Relaxed structures from a DFT study of Cl on N's site in a stack of amorphous HfO2 between TiN(001) electrodes with 5.2 more O per nm²

They can include metastable forms and reference structures, such as a clean host or a free molecule. Learned potentials proposed many of the starting structures, and made any amorphous part.

A periodic cell (ClHf53N64O118Ti65), relaxed in r2SCAN:
301
Lattice="10.79 0 0 0 10.79 0 0.7237 -0.3621 28.615" pbc="T T T"
Ti 10.077 3.125 0.037
Ti 2.488 8.153 0.048
N 2.087 10.209 0.005
Ti 4.327 10.66 0.012
N 3.876 1.904 0.108
N 9.669 5.207 0.065
N 2.991 6.068 0.089
N 7.194 6.877 0.114
N 8.843 9.361 0.11
N 6.333 0.248 0.19
N 10.459 1.082 0.213
N 7.976 2.717 0.208
N 1.344 3.538 0.176
N 5.53 4.404 0.153
N 0.504 7.71 0.152
N 4.745 8.571 0.152
N 3.432 3.976 2.147
N 2.588 8.142 2.149
Ti 6.37 0.274 2.217
N 8.409 0.648 2.214
Ti 10.432 1.029 2.222
N 1.768 1.482 2.166
Ti 3.883 1.9 2.182
N 5.923 2.308 2.167
Ti 7.966 2.72 2.2
N 10.06 3.143 2.181
Ti 1.37 3.544 2.232
Ti 5.521 4.364 2.208
N 7.594 4.805 2.168
Ti 9.651 5.234 2.231
N 0.938 5.636 2.171
Ti 3.003 6.06 2.201
N 5.096 6.48 2.171
Ti 7.2 6.878 2.217
N 9.236 7.296 2.178
Ti 0.476 7.742 2.2
Ti 4.705 8.56 2.195
N 6.769 8.962 2.181
Ti 8.852 9.375 2.204
N 0.094 9.79 2.225
Ti 2.12 10.209 2.192
N 4.251 10.622 2.156
N 6.332 0.24 4.341
N 10.485 1.069 4.325
Ti 1.768 1.49 4.298
N 3.84 1.901 4.311
Ti 5.917 2.293 4.302
N 7.992 2.725 4.329
Ti 10.072 3.131 4.297
N 1.35 3.558 4.324
Ti 3.417 3.963 4.268
N 5.504 4.388 4.262
Ti 7.597 4.798 4.305
N 9.659 5.225 4.303
Ti 0.939 5.629 4.306
N 3.013 6.048 4.299
Ti 5.087 6.48 4.32
N 7.168 6.885 4.302
N 0.521 7.717 4.309
Ti 2.612 8.132 4.299
N 4.672 8.554 4.301
Ti 6.739 8.965 4.33
N 8.821 9.375 4.309
N 2.18 10.208 4.297
Ti 4.252 10.629 4.282
Ti 8.402 0.658 4.382
Ti 9.232 7.314 4.35
Ti 10.893 9.804 4.364
Ti 5.501 4.313 6.235
Ti 10.508 1.092 6.404
N 1.758 1.494 6.444
N 5.904 2.314 6.371
N 10.075 3.146 6.436
Ti 1.351 3.551 6.394
N 3.429 3.965 6.441
Ti 9.676 5.208 6.368
Ti 2.998 6.009 6.41
Ti 7.174 6.861 6.399
Ti 0.539 7.724 6.401
Ti 4.669 8.595 6.378
Ti 8.803 9.357 6.401
Ti 2.207 10.233 6.402
N 4.258 10.642 6.449
Ti 6.28 0.309 6.457
N 8.417 0.652 6.502
Ti 3.826 1.909 6.536
Ti 7.988 2.756 6.468
N 7.576 4.802 6.475
N 0.94 5.633 6.453
N 5.088 6.453 6.455
N 9.246 7.301 6.473
N 2.602 8.13 6.45
N 6.737 8.966 6.482
N 10.909 9.791 6.481
N 2.991 6.005 8.45
Ti 8.586 0.537 8.53
N 10.498 1.068 8.546
N 3.641 1.903 8.49
N 8.056 2.77 8.476
N 9.677 5.239 8.487
Ti 5.054 6.611 8.518
N 7.181 6.866 8.459
N 0.547 7.749 8.547
N 4.643 8.55 8.529
N 2.197 10.214 8.5
N 6.334 0.213 8.577
N 1.303 3.549 8.576
Ti 9.208 7.396 8.629
Ti 2.616 8.123 8.616
N 8.814 9.369 8.561
Ti 10.973 9.793 8.637
Cl 5.554 4.017 8.654
Ti 7.838 4.912 8.701
Ti 0.917 5.659 8.707
Ti 6.685 8.905 8.778
Ti 1.725 1.465 8.861
Ti 10.096 3.123 8.906
Ti 4.188 -0.085 8.967
Ti 3.159 3.921 8.961
Ti 6.61 1.833 9.577
O 5.062 6.117 10.333
O 8.104 1.114 10.437
O 0.66 5.785 10.498
O 2.655 7.966 10.501
O 11.043 9.802 10.528
O 9.944 3.384 10.615
O 7.643 4.893 10.6
O 9.327 7.361 10.568
O 6.405 8.531 10.607
O 4.158 0.208 10.663
O 1.843 1.47 10.746
O 3.618 3.856 10.71
O 5.587 2.404 10.963
Hf 0.636 7.835 11.289
Hf 5.799 4.488 11.481
Hf 9.647 5.22 11.63
Hf 4.4 7.62 11.575
Hf 7.959 8.405 11.941
Hf 3.701 2.074 11.995
Hf 0.988 0.175 12.098
O 7.42 10.387 12.396
Hf 8.381 1.395 12.474
O 7.304 3.048 12.637
O 5.565 6.157 12.728
O 10.924 6.543 12.73
O 9.767 8.885 12.681
O 1.617 9.101 12.653
O 10.346 1.293 12.889
O 8.329 6.478 12.854
O 3.044 6.807 12.872
O 4.552 9.028 12.962
O 2.386 3.478 13.099
O 4.814 3.723 13.138
O 2.529 0.848 13.201
O 10.007 4.126 13.2
O 4.969 1.183 13.622
O 7.012 8.313 13.761
Hf 3.362 5.182 13.988
Hf 6.112 10.152 14.021
Hf 0.698 3.348 14.209
Hf 9.783 7.471 14.161
Hf 2.846 8.629 14.252
O 7.518 1.121 14.44
Hf 6.278 2.827 14.473
Hf 6.666 6.356 14.478
O 7.386 4.514 14.786
O 1.592 4.983 15.031
O 0.821 7.828 14.989
Hf 3.328 0.96 15.209
O 4.404 9.863 15.249
O 4.931 5.295 15.269
O 1.899 10.137 15.261
O 3.205 7.039 15.512
O 9.275 8.919 15.512
O 1.712 2.123 15.622
O 8.566 6.517 15.582
O 10.107 0.71 15.863
O 4.757 2.436 15.907
O 10.171 3.369 15.881
O 6.853 9.971 16
O 6.197 7.376 16.226
Hf 11.014 9.613 16.287
Hf 8.706 4.567 16.418
Hf 8.217 0.747 16.533
O 7.385 2.717 16.451
Hf 1.377 6.545 16.593
Hf 4.579 6.414 17.111
Hf 7.918 8.236 17.079
O 3.563 0.432 17.209
Hf 11.16 2.043 17.197
O 10.491 5.582 17.216
Hf 5.104 9.829 17.308
O 0.672 8.12 17.553
Hf 5.683 2.754 17.715
O 4.034 8.26 17.734
O 9.003 9.918 17.755
O 0.789 0.102 17.86
O 6.46 0.791 17.918
O 5.786 4.765 17.865
O 2.749 5.816 17.894
O 9.352 1.682 18.151
O 8.185 6.678 18.307
O 8.418 4.315 18.372
O 6.532 8.885 18.512
O 1.764 2.244 18.643
Hf 2.654 0.422 19.044
Hf 9.955 5.893 19.147
O 4.524 2.04 19.239
O 10.692 3.929 19.439
O 4.932 6.476 19.387
Hf 10.093 10.493 19.426
O 4.562 10.246 19.452
Hf 6.87 5.475 19.614
O 6.818 2.837 19.661
Hf 8.888 2.85 19.877
O 9.681 8.379 19.867
Hf 6.292 0.657 19.995
Hf 2.93 6.104 20.023
O 0.934 6.546 19.992
O 1.321 9.907 19.98
O 2.956 4.106 20.15
O 8.323 0.658 20.346
Hf 5.252 8.364 20.258
O 10.599 1.511 20.485
Hf 1.289 2.957 20.637
O 7.148 7.289 20.598
O 8.67 5.058 20.651
O 3.064 8.018 20.785
O 2.671 1.336 20.869
Hf 4.467 3.032 21.028
Hf 0.79 8.321 21.078
O 5.664 4.652 21.334
O 6.433 9.753 21.275
Hf 8.495 8.473 21.615
O 10.167 9.894 21.579
O 5.531 1.431 21.754
O 8.912 2.874 21.98
O 0.588 4.315 22.039
O 2.989 5.909 22.141
O 9.882 7.127 22.111
O 5.221 7.413 22.154
Hf 9.582 0.958 22.365
O 3.88 9.987 22.406
O 3.019 2.995 22.552
Hf 9.437 4.989 22.671
Hf 2.729 0.806 22.87
O 0.71 1.409 22.992
O 1.405 8.358 23.022
O 8.152 10.304 22.958
Hf 3.477 7.856 23.068
Hf 5.809 -0.168 23.162
Hf 5.869 5.608 23.17
O 7.732 5.985 23.205
Hf 2.01 4.731 23.468
O 4.232 1.154 24.211
O 6.421 3.765 24.247
O 10.891 5.737 24.187
O 6.831 1.117 24.401
O 9.302 3.874 24.415
O 3.951 4.513 24.391
O 6.575 9.187 24.442
O 9.45 1.173 24.526
O 1.858 -0.054 24.562
O 2.413 6.609 24.61
O 4.96 6.804 24.567
O 9.65 8.82 24.587
O 4.029 9.085 24.677
O 1.225 3.35 24.845
Hf 11.223 7.711 24.764
Hf 4.875 2.826 25.106
Hf 8.308 10.16 25.117
Hf 11.405 1.458 25.209
Hf 7.926 2.615 25.243
Hf 5.582 8.269 25.946
Hf 10.496 4.609 25.953
Hf 3.673 5.777 26.063
Hf 2.95 9.927 26.1
O 1.225 8.826 26.358
O 6.236 2.518 26.564
O 10.166 6.668 26.556
O 10.234 -0.215 26.729
O 8.08 0.974 26.729
O 2.261 1.05 26.727
O 4.026 3.778 26.748
O 8.48 4.21 26.72
O 1.688 5.246 26.742
O 7.506 8.806 26.718
O 10.63 2.664 26.788
O 5.687 6.249 26.783
O 3.587 7.801 26.803
O 4.944 10.145 26.775
Ti 11.354 9.544 28.046
Ti 9.127 0.379 28.207
Ti 6.718 1.899 28.239
Ti 9.995 6.877 28.359
Ti 8.276 4.431 28.507
Ti 7.524 8.611 28.546
Ti 2.445 1.148 28.566
Ti 4.174 3.584 28.598
Ti 1.667 5.237 28.578
Ti 5.876 6.111 28.579

A periodic cell (ClHf53N64O118Ti65), relaxed in r2SCAN:
301
Lattice="10.79 0 0 0 10.79 0 0.7237 -0.3621 28.615" pbc="T T T"
Ti 10.082 3.134 0.041
N 2.092 10.216 0.014
Ti 4.334 10.667 0.016
N 3.883 1.912 0.122
N 9.673 5.213 0.074
N 2.995 6.074 0.098
N 7.2 6.883 0.119
Ti 2.491 8.162 0.052
N 8.85 9.373 0.11
N 6.339 0.256 0.195
N 10.464 1.092 0.219
N 7.98 2.726 0.216
N 1.35 3.545 0.188
N 5.535 4.408 0.159
N 0.509 7.716 0.157
N 4.75 8.58 0.157
Ti 6.38 0.282 2.229
N 8.414 0.658 2.21
Ti 10.443 1.035 2.231
N 1.773 1.488 2.178
Ti 3.892 1.915 2.203
N 5.931 2.316 2.192
Ti 7.97 2.724 2.21
N 10.067 3.15 2.192
Ti 1.374 3.544 2.244
N 3.438 3.983 2.158
Ti 5.529 4.377 2.217
N 7.601 4.813 2.178
Ti 9.655 5.244 2.24
N 0.943 5.642 2.181
Ti 3.009 6.058 2.207
N 5.103 6.488 2.173
Ti 7.205 6.89 2.219
N 9.243 7.304 2.181
Ti 0.483 7.752 2.207
N 2.593 8.149 2.154
Ti 4.71 8.561 2.2
N 6.776 8.969 2.182
Ti 8.861 9.381 2.207
N 0.101 9.799 2.23
Ti 2.12 10.223 2.2
N 4.256 10.63 2.164
N 6.342 0.247 4.339
N 10.488 1.08 4.341
Ti 1.778 1.494 4.315
N 3.851 1.907 4.327
Ti 5.931 2.299 4.334
N 7.998 2.732 4.344
Ti 10.07 3.142 4.315
N 1.358 3.566 4.337
Ti 3.423 3.975 4.285
N 5.512 4.396 4.259
Ti 7.607 4.801 4.319
N 9.665 5.231 4.312
Ti 0.94 5.639 4.317
N 3.019 6.058 4.306
Ti 5.096 6.496 4.315
N 7.177 6.892 4.307
Ti 9.242 7.312 4.349
N 0.525 7.725 4.315
Ti 2.611 8.141 4.307
N 4.679 8.561 4.301
Ti 6.753 8.976 4.33
N 8.828 9.388 4.323
N 2.185 10.215 4.303
Ti 4.259 10.628 4.291
Ti 8.411 0.674 4.363
Ti 10.894 9.81 4.371
Ti 5.51 4.356 6.219
Ti 6.322 0.253 6.418
Ti 10.488 1.094 6.433
Ti 1.37 3.547 6.406
Ti 9.68 5.213 6.375
Ti 3.007 6.016 6.421
Ti 7.187 6.893 6.414
Ti 0.532 7.746 6.407
Ti 4.666 8.603 6.369
Ti 8.813 9.404 6.424
Ti 2.204 10.253 6.413
N 4.265 10.636 6.44
N 8.411 0.668 6.497
N 1.778 1.504 6.482
Ti 3.858 1.91 6.496
N 5.924 2.31 6.488
Ti 7.992 2.727 6.494
N 10.077 3.154 6.463
N 3.44 3.975 6.458
N 7.591 4.809 6.484
N 0.945 5.643 6.457
N 5.097 6.475 6.464
N 9.252 7.32 6.48
N 2.602 8.142 6.456
N 6.745 8.973 6.484
N 10.907 9.81 6.494
N 10.523 1.085 8.534
N 3.825 1.903 8.524
N 7.977 2.729 8.522
N 9.688 5.254 8.491
N 2.99 6.021 8.46
Ti 5.075 6.699 8.545
N 7.201 6.884 8.457
N 0.544 7.766 8.547
N 4.639 8.583 8.536
N 2.195 10.227 8.502
N 6.34 0.176 8.615
N 1.325 3.551 8.582
Cl 5.515 4.309 8.595
Ti 9.225 7.411 8.645
Ti 2.587 8.14 8.611
N 8.815 9.394 8.555
Ti 7.869 4.889 8.718
Ti 0.912 5.67 8.706
Ti 10.941 9.838 8.651
Ti 8.492 0.646 8.823
Ti 1.761 1.466 8.838
Ti 6.723 8.966 8.791
Ti 5.977 2.008 8.933
Ti 10.113 3.118 8.898
Ti 3.16 3.964 8.97
Ti 4.188 10.617 9.024
O 5.098 6.154 10.341
O 0.678 5.801 10.498
O 2.662 7.97 10.499
O 0.28 9.798 10.528
O 8.621 0.844 10.568
O 9.978 3.415 10.602
O 7.668 4.917 10.6
O 9.344 7.387 10.568
O 6.433 8.559 10.593
O 4.132 0.177 10.721
O 1.846 1.464 10.725
O 5.681 2.392 10.674
O 3.672 3.847 10.703
Hf 0.657 7.846 11.29
Hf 5.837 4.405 11.453
Hf 9.655 5.241 11.617
Hf 4.375 7.572 11.615
Hf 7.964 8.443 11.939
Hf 3.731 2.005 11.96
Hf 0.972 0.186 12.101
O 7.385 10.406 12.419
Hf 8.423 1.381 12.485
O 7.262 2.984 12.568
O 5.527 6.085 12.735
O 10.917 6.56 12.725
O 9.764 8.921 12.7
O 1.617 9.114 12.658
O 8.323 6.495 12.834
O 3 6.778 12.867
O 10.417 1.373 12.988
O 4.543 8.989 12.986
O 2.379 3.443 13.058
O 4.824 3.642 13.081
O 2.535 0.835 13.18
O 9.988 4.151 13.193
O 4.972 1.148 13.591
O 6.999 8.296 13.747
Hf 3.352 5.128 13.956
Hf 6.102 10.132 14.027
Hf 0.668 3.274 14.143
Hf 9.765 7.464 14.154
Hf 2.829 8.612 14.264
O 7.518 1.114 14.466
Hf 6.268 2.796 14.461
Hf 6.657 6.325 14.454
O 7.388 4.478 14.733
O 1.594 4.935 15.001
O 0.813 7.811 14.984
Hf 3.318 0.941 15.204
O 4.917 5.238 15.251
O 4.386 9.855 15.254
O 1.884 10.12 15.268
O 3.201 7.008 15.499
O 9.26 8.894 15.52
O 1.706 2.102 15.6
O 8.557 6.482 15.565
O 10.157 3.319 15.836
O 10.097 0.668 15.87
O 4.76 2.399 15.889
O 6.839 9.951 16.005
O 6.19 7.338 16.206
Hf 11.004 9.573 16.301
Hf 8.706 4.529 16.386
Hf 8.205 0.735 16.538
O 7.373 2.716 16.454
Hf 1.37 6.489 16.557
Hf 4.566 6.394 17.094
Hf 7.899 8.223 17.07
O 3.547 0.43 17.21
Hf 11.156 2.012 17.167
O 10.487 5.525 17.188
Hf 5.086 9.821 17.311
O 0.63 8.049 17.546
Hf 5.673 2.748 17.711
O 4.019 8.245 17.707
O 8.988 9.902 17.763
O 0.783 0.076 17.86
O 6.453 0.785 17.918
O 5.771 4.756 17.862
O 2.735 5.802 17.887
O 9.349 1.68 18.143
O 8.186 6.686 18.31
O 8.413 4.319 18.351
O 6.512 8.867 18.503
O 1.745 2.234 18.63
Hf 2.643 0.419 19.047
Hf 9.958 5.894 19.113
O 4.517 2.035 19.24
O 10.684 3.933 19.439
O 4.924 6.475 19.38
O 4.552 10.238 19.449
Hf 10.082 10.489 19.428
Hf 6.87 5.478 19.604
O 6.812 2.838 19.65
Hf 8.883 2.854 19.865
O 9.677 8.379 19.876
Hf 6.283 0.657 19.994
Hf 2.922 6.105 20.016
O 0.924 6.54 20.002
O 1.314 9.903 19.985
O 2.95 4.106 20.15
O 8.314 0.661 20.341
Hf 5.249 8.358 20.259
O 10.591 1.512 20.483
Hf 1.276 2.962 20.62
O 8.673 5.067 20.636
O 7.141 7.289 20.597
O 3.061 8.015 20.785
O 2.659 1.342 20.868
Hf 4.463 3.034 21.027
Hf 0.781 8.317 21.082
O 5.663 4.652 21.33
O 6.426 9.754 21.273
Hf 8.489 8.474 21.616
O 10.159 9.899 21.581
O 5.526 1.432 21.753
O 8.907 2.881 21.971
O 0.59 4.309 22.04
O 2.988 5.908 22.141
O 9.876 7.136 22.128
O 5.218 7.415 22.158
Hf 9.577 0.964 22.363
O 3.873 9.99 22.408
O 3.035 2.992 22.565
Hf 9.437 4.992 22.661
Hf 2.725 0.812 22.87
O 0.704 1.407 22.996
O 1.403 8.362 23.024
O 8.147 10.308 22.959
Hf 3.473 7.857 23.069
Hf 5.803 -0.166 23.163
Hf 5.865 5.609 23.164
O 7.728 5.98 23.199
Hf 2.01 4.731 23.467
O 4.231 1.147 24.217
O 6.414 3.765 24.245
O 10.893 5.739 24.186
O 6.827 1.118 24.403
O 9.297 3.881 24.412
O 3.946 4.517 24.4
O 6.575 9.189 24.443
O 9.444 1.181 24.526
O 1.858 -0.048 24.567
O 2.413 6.614 24.613
O 4.962 6.805 24.57
O 9.653 8.832 24.598
O 4.031 9.088 24.679
O 1.221 3.351 24.846
Hf 11.22 7.715 24.763
Hf 4.869 2.827 25.104
Hf 8.303 10.169 25.116
Hf 11.399 1.456 25.213
Hf 7.921 2.622 25.239
Hf 10.497 4.611 25.949
Hf 5.583 8.271 25.947
Hf 3.674 5.782 26.066
Hf 2.953 9.933 26.1
O 1.227 8.833 26.361
O 6.232 2.52 26.562
O 10.171 6.669 26.559
O 10.244 -0.194 26.731
O 8.082 0.984 26.733
O 2.269 1.056 26.734
O 8.483 4.211 26.723
O 1.691 5.248 26.748
O 7.506 8.813 26.719
O 10.636 2.672 26.796
O 4.027 3.782 26.755
O 5.688 6.254 26.789
O 3.589 7.806 26.807
O 4.946 10.151 26.781
Ti 11.358 9.554 28.046
Ti 9.133 0.391 28.211
Ti 6.722 1.905 28.236
Ti 10.002 6.882 28.363
Ti 8.281 4.435 28.51
Ti 7.528 8.623 28.546
Ti 2.45 1.155 28.571
Ti 4.182 3.587 28.598
Ti 1.672 5.243 28.583
Ti 5.88 6.118 28.586

A periodic cell (ClHf53N64O118Ti65), relaxed in r2SCAN:
301
Lattice="10.79 0 0 0 10.79 0 0.7237 -0.3621 28.615" pbc="T T T"
Ti 10.075 3.145 0.044
N 2.083 10.227 0.007
Ti 4.331 10.679 0.013
N 3.877 1.922 0.109
N 9.665 5.222 0.072
N 2.982 6.084 0.088
N 7.193 6.891 0.114
Ti 2.484 8.171 0.052
N 4.747 8.588 0.147
N 8.844 9.386 0.111
N 6.334 0.266 0.191
N 10.458 1.102 0.218
N 7.973 2.735 0.216
N 1.34 3.557 0.181
N 5.533 4.418 0.153
N 0.501 7.724 0.153
N 3.432 3.993 2.139
N 2.584 8.162 2.147
Ti 6.382 0.286 2.226
N 8.409 0.671 2.208
Ti 10.434 1.056 2.23
N 1.766 1.503 2.176
Ti 3.887 1.93 2.186
N 5.923 2.326 2.187
Ti 7.96 2.733 2.211
N 10.061 3.161 2.195
Ti 1.371 3.555 2.231
Ti 5.512 4.391 2.207
N 7.594 4.823 2.183
Ti 9.65 5.249 2.235
N 0.928 5.655 2.183
Ti 3.005 6.067 2.193
N 5.095 6.497 2.163
Ti 7.193 6.904 2.218
N 9.232 7.316 2.18
Ti 0.477 7.764 2.201
Ti 4.698 8.565 2.188
N 6.768 8.978 2.177
Ti 8.859 9.399 2.204
N 0.093 9.814 2.232
Ti 2.102 10.237 2.191
N 4.248 10.64 2.155
N 6.333 0.26 4.333
N 10.483 1.099 4.35
Ti 1.777 1.51 4.318
N 3.844 1.916 4.318
Ti 5.916 2.305 4.325
N 7.988 2.744 4.346
Ti 10.068 3.165 4.318
N 1.35 3.581 4.341
Ti 3.409 3.979 4.251
N 5.505 4.405 4.263
Ti 7.602 4.806 4.334
N 9.648 5.245 4.299
Ti 0.925 5.657 4.345
N 3.007 6.074 4.295
Ti 5.088 6.501 4.306
N 7.164 6.902 4.302
Ti 9.223 7.32 4.343
N 0.509 7.747 4.3
Ti 2.602 8.169 4.291
N 4.671 8.573 4.29
Ti 6.739 8.994 4.323
N 8.817 9.404 4.325
N 2.175 10.232 4.297
Ti 4.248 10.643 4.274
Ti 8.404 0.696 4.364
Ti 10.888 9.822 4.381
Ti 5.46 4.368 6.238
N 3.435 3.987 6.346
Ti 6.316 0.246 6.41
Ti 9.619 5.206 6.364
N 0.916 5.677 6.411
Ti 3.025 6.029 6.408
Ti 7.147 6.921 6.399
Ti 0.504 7.802 6.385
N 2.581 8.171 6.441
Ti 4.652 8.61 6.36
Ti 8.795 9.435 6.432
Ti 2.198 10.283 6.407
N 4.261 10.632 6.389
N 8.402 0.687 6.505
Ti 10.479 1.127 6.459
N 1.787 1.536 6.503
Ti 3.87 1.921 6.517
N 5.911 2.316 6.481
Ti 7.959 2.718 6.494
N 10.072 3.18 6.468
Ti 1.432 3.569 6.461
N 7.551 4.812 6.486
N 5.075 6.484 6.455
N 9.219 7.34 6.476
N 6.73 8.983 6.484
N 10.895 9.849 6.499
Ti 0.74 5.793 8.397
N 2.939 6.121 8.438
N 10.533 1.136 8.54
N 3.891 1.71 8.494
N 7.963 2.741 8.523
N 9.625 5.269 8.503
Ti 5.077 6.691 8.535
N 7.148 6.891 8.461
N 4.639 8.574 8.512
N 2.19 10.257 8.51
N 6.335 0.171 8.628
N 1.385 3.655 8.602
Cl 5.265 4.263 8.621
Ti 9.162 7.395 8.635
N 0.515 7.806 8.557
Ti 2.579 8.193 8.587
N 8.793 9.41 8.57
Ti 7.766 4.846 8.678
Ti 10.93 9.865 8.652
Ti 8.475 0.687 8.831
Ti 1.878 1.52 8.805
Ti 6.712 8.967 8.79
Ti 5.896 2.001 8.929
Ti 10.103 3.158 8.885
Ti 4.2 10.58 9.074
Ti 2.553 4.715 9.795
O 4.97 6.136 10.341
O 1.089 5.704 10.42
O 2.694 8.018 10.488
O 0.276 9.801 10.539
O 8.615 0.874 10.573
O 10.012 3.46 10.599
O 7.609 4.904 10.59
O 9.393 7.298 10.562
O 6.405 8.521 10.613
O 1.915 1.506 10.722
O 5.636 2.367 10.693
O 4.146 0.118 10.787
O 3.706 3.897 10.962
Hf 0.702 7.846 11.271
Hf 5.807 4.386 11.479
Hf 9.574 5.207 11.647
Hf 4.403 7.618 11.612
Hf 7.964 8.406 11.939
Hf 3.787 1.957 11.98
Hf 1.021 0.21 12.067
O 7.412 10.37 12.422
Hf 8.443 1.349 12.5
O 7.281 2.949 12.574
O 10.919 6.495 12.628
O 1.61 9.109 12.647
O 5.529 6.089 12.729
O 9.766 8.851 12.692
O 8.308 6.448 12.842
O 3.011 6.779 12.855
O 10.45 1.361 12.967
O 4.551 8.994 13.023
O 2.39 3.412 13.12
O 2.568 0.799 13.198
O 4.866 3.625 13.162
O 9.965 4.137 13.221
O 5.005 1.121 13.61
O 7.002 8.269 13.739
Hf 3.366 5.119 13.952
Hf 6.121 10.111 14.043
Hf 9.795 7.42 14.143
Hf 0.673 3.275 14.174
Hf 2.835 8.61 14.266
O 7.545 1.08 14.476
Hf 6.297 2.765 14.478
Hf 6.649 6.309 14.464
O 7.383 4.465 14.751
O 1.596 4.946 15.002
O 0.825 7.779 14.954
Hf 3.329 0.933 15.219
O 4.909 5.259 15.265
O 4.402 9.852 15.278
O 1.892 10.106 15.276
O 3.207 7.031 15.519
O 9.275 8.858 15.494
O 1.709 2.091 15.615
O 8.562 6.467 15.558
O 10.102 0.666 15.866
O 4.775 2.385 15.902
O 10.167 3.318 15.864
O 6.858 9.93 16.015
O 6.198 7.334 16.212
Hf 11.002 9.57 16.289
Hf 8.708 4.525 16.399
Hf 8.216 0.72 16.546
O 7.39 2.698 16.464
Hf 1.382 6.485 16.562
Hf 4.574 6.392 17.108
Hf 7.913 8.205 17.067
O 3.552 0.419 17.221
Hf 11.164 2.004 17.186
O 10.491 5.53 17.194
Hf 5.101 9.816 17.322
O 0.654 8.057 17.528
Hf 5.684 2.738 17.721
O 9.013 9.88 17.744
O 4.042 8.238 17.751
O 0.788 0.066 17.858
O 6.458 0.77 17.925
O 5.786 4.748 17.86
O 2.743 5.791 17.889
O 9.356 1.655 18.154
O 8.19 6.663 18.305
O 8.424 4.299 18.36
O 6.533 8.858 18.508
O 1.753 2.22 18.644
Hf 2.647 0.405 19.054
Hf 9.96 5.872 19.123
O 4.524 2.03 19.245
O 10.691 3.916 19.441
O 4.928 6.451 19.39
Hf 10.088 10.477 19.426
O 4.562 10.234 19.457
Hf 6.873 5.462 19.611
O 6.821 2.826 19.655
Hf 8.889 2.838 19.873
O 9.675 8.375 19.871
Hf 6.287 0.647 20.005
Hf 2.922 6.094 20.021
O 0.925 6.533 19.995
O 1.314 9.892 19.985
O 2.948 4.095 20.154
Hf 5.251 8.345 20.248
O 8.318 0.642 20.344
O 10.594 1.499 20.487
Hf 1.281 2.947 20.64
O 8.674 5.051 20.642
O 7.144 7.275 20.596
O 3.061 8.008 20.782
O 2.667 1.33 20.874
Hf 4.461 3.025 21.034
Hf 0.78 8.308 21.084
O 5.664 4.64 21.335
O 6.424 9.739 21.278
Hf 8.486 8.47 21.613
O 10.164 9.887 21.583
O 5.528 1.423 21.759
O 8.907 2.867 21.975
O 0.586 4.308 22.041
O 2.983 5.904 22.14
O 9.873 7.126 22.119
O 5.215 7.406 22.152
Hf 9.579 0.952 22.365
O 3.868 9.985 22.407
O 3.023 2.989 22.563
Hf 9.433 4.99 22.664
Hf 2.722 0.806 22.876
O 0.705 1.41 22.993
O 1.401 8.356 23.023
O 8.149 10.299 22.956
Hf 3.473 7.856 23.067
Hf 5.797 -0.179 23.168
Hf 5.86 5.607 23.166
O 7.725 5.977 23.201
Hf 2.004 4.733 23.471
O 4.227 1.148 24.22
O 6.407 3.757 24.241
O 10.888 5.739 24.186
O 6.83 1.102 24.405
O 9.293 3.878 24.412
O 3.944 4.522 24.392
O 6.578 9.178 24.439
O 9.444 1.177 24.524
O 1.849 -0.052 24.567
O 2.411 6.616 24.611
O 4.958 6.808 24.568
O 9.653 8.831 24.595
O 4.034 9.094 24.674
O 1.217 3.353 24.847
Hf 11.219 7.715 24.768
Hf 4.856 2.832 25.107
Hf 8.301 10.167 25.114
Hf 11.396 1.459 25.215
Hf 7.914 2.617 25.234
Hf 10.487 4.613 25.948
Hf 5.581 8.275 25.95
Hf 3.674 5.788 26.064
Hf 2.951 9.935 26.099
O 1.224 8.835 26.361
O 6.227 2.523 26.556
O 10.162 6.673 26.558
O 10.241 -0.19 26.729
O 8.08 0.992 26.733
O 2.264 1.062 26.727
O 4.022 3.792 26.749
O 8.475 4.215 26.719
O 1.681 5.257 26.739
O 7.505 8.821 26.718
O 10.629 2.676 26.795
O 5.685 6.26 26.785
O 3.585 7.815 26.802
O 4.943 10.157 26.776
Ti 11.35 9.562 28.042
Ti 9.127 0.402 28.21
Ti 6.715 1.913 28.232
Ti 9.991 6.887 28.364
Ti 8.273 4.441 28.503
Ti 7.521 8.635 28.545
Ti 2.442 1.159 28.565
Ti 4.168 3.597 28.605
Ti 1.663 5.258 28.568
Ti 5.883 6.128 28.582
